Relaxed structures: As2SSe2

In As2SSe2, a fraction x of the S atoms was replaced by O. Every composition used one cell of 10 atoms with 2 of these sites, and the atoms and the lattice relaxed.

As2SSe2 (C2/m), relaxed in HSE06+D3(BJ) (our DFT code):
{"group": "C2/m", "cell": {"a": 13.168, "b": 3.635, "c": 9.165, "beta": 96.35}, "sites": [["As", "4i", 0.1053, 0, 0.4281], ["As", "4i", 0.2056, 0.5, 0.1337], ["S", "4i", 0.1386, 0, 0.9595], ["Se", "4i", 0.0209, 0.5, 0.2771], ["Se", "4i", 0.2285, 0.5, 0.6633]]}

As4SOSe4 (Cm), unstable to distortion according to a learned potential, relaxed in rVV10 (our DFT code):
{"group": "Cm", "cell": {"a": 13.688, "b": 3.718, "c": 9.423, "beta": 99.18}, "sites": [["As", "2a", 0.0962, 0, 0.4035], ["As", "2a", 0.2142, 0.5, 0.1249], ["As", "2a", 0.3033, 0, 0.8891], ["As", "2a", 0.4017, 0.5, 0.5783], ["O", "2a", 0.3265, 0.5, 0.0471], ["S", "2a", 0.1431, 0, 0.9462], ["Se", "2a", 0.0105, 0.5, 0.2494], ["Se", "2a", 0.2443, 0.5, 0.6903], ["Se", "2a", 0.2679, 0, 0.3468], ["Se", "2a", 0.4924, 0, 0.7246]]}

As4SOSe4 (Cm), unstable to distortion according to a learned potential, relaxed in HSE06+D3(BJ) (our DFT code):
{"group": "Cm", "cell": {"a": 13.419, "b": 3.577, "c": 9.019, "beta": 98.75}, "sites": [["As", "2a", 0.0949, 0, 0.4085], ["As", "2a", 0.2099, 0.5, 0.1262], ["As", "2a", 0.3065, 0, 0.8912], ["As", "2a", 0.4033, 0.5, 0.5719], ["O", "2a", 0.3233, 0.5, 0.051], ["S", "2a", 0.1457, 0, 0.9421], ["Se", "2a", 0.0098, 0.5, 0.2526], ["Se", "2a", 0.2494, 0.5, 0.6894], ["Se", "2a", 0.2641, 0, 0.3475], ["Se", "2a", 0.4931, 0, 0.7197]]}

As4SOSe4 (Cm), unstable to distortion according to a learned potential, relaxed in LDA (CP2K):
{"group": "Cm", "cell": {"a": 12.966, "b": 3.607, "c": 8.944, "beta": 97.84}, "sites": [["As", "2a", 0.1045, 0, 0.4207], ["As", "2a", 0.2132, 0.5, 0.1276], ["As", "2a", 0.3, 0, 0.8798], ["As", "2a", 0.4006, 0.5, 0.5691], ["O", "2a", 0.3274, 0.5, 0.03], ["S", "2a", 0.1339, 0, 0.9578], ["Se", "2a", 0.0187, 0.5, 0.2575], ["Se", "2a", 0.2321, 0.5, 0.6776], ["Se", "2a", 0.2818, 0, 0.3485], ["Se", "2a", 0.4879, 0, 0.7314]]}

As2OSe2 (C2/m), unstable to distortion according to a learned potential, relaxed in rVV10 (our DFT code):
{"group": "C2/m", "cell": {"a": 13.818, "b": 3.655, "c": 9.159, "beta": 104.8}, "sites": [["As", "4i", 0.0905, 0, 0.4042], ["As", "4i", 0.1968, 0.5, 0.0969], ["O", "4i", 0.1802, 0, 0.9376], ["Se", "4i", 0.0084, 0.5, 0.7503], ["Se", "4i", 0.2489, 0.5, 0.6809]]}

As2OSe2 (C2/m), unstable to distortion according to a learned potential, relaxed in HSE06+D3(BJ) (our DFT code):
{"group": "C2/m", "cell": {"a": 13.615, "b": 3.512, "c": 8.739, "beta": 104.13}, "sites": [["As", "4i", 0.0904, 0, 0.4113], ["As", "4i", 0.1927, 0.5, 0.0933], ["O", "4i", 0.1838, 0, 0.9365], ["Se", "4i", 0.0065, 0.5, 0.746], ["Se", "4i", 0.2459, 0, 0.3193]]}
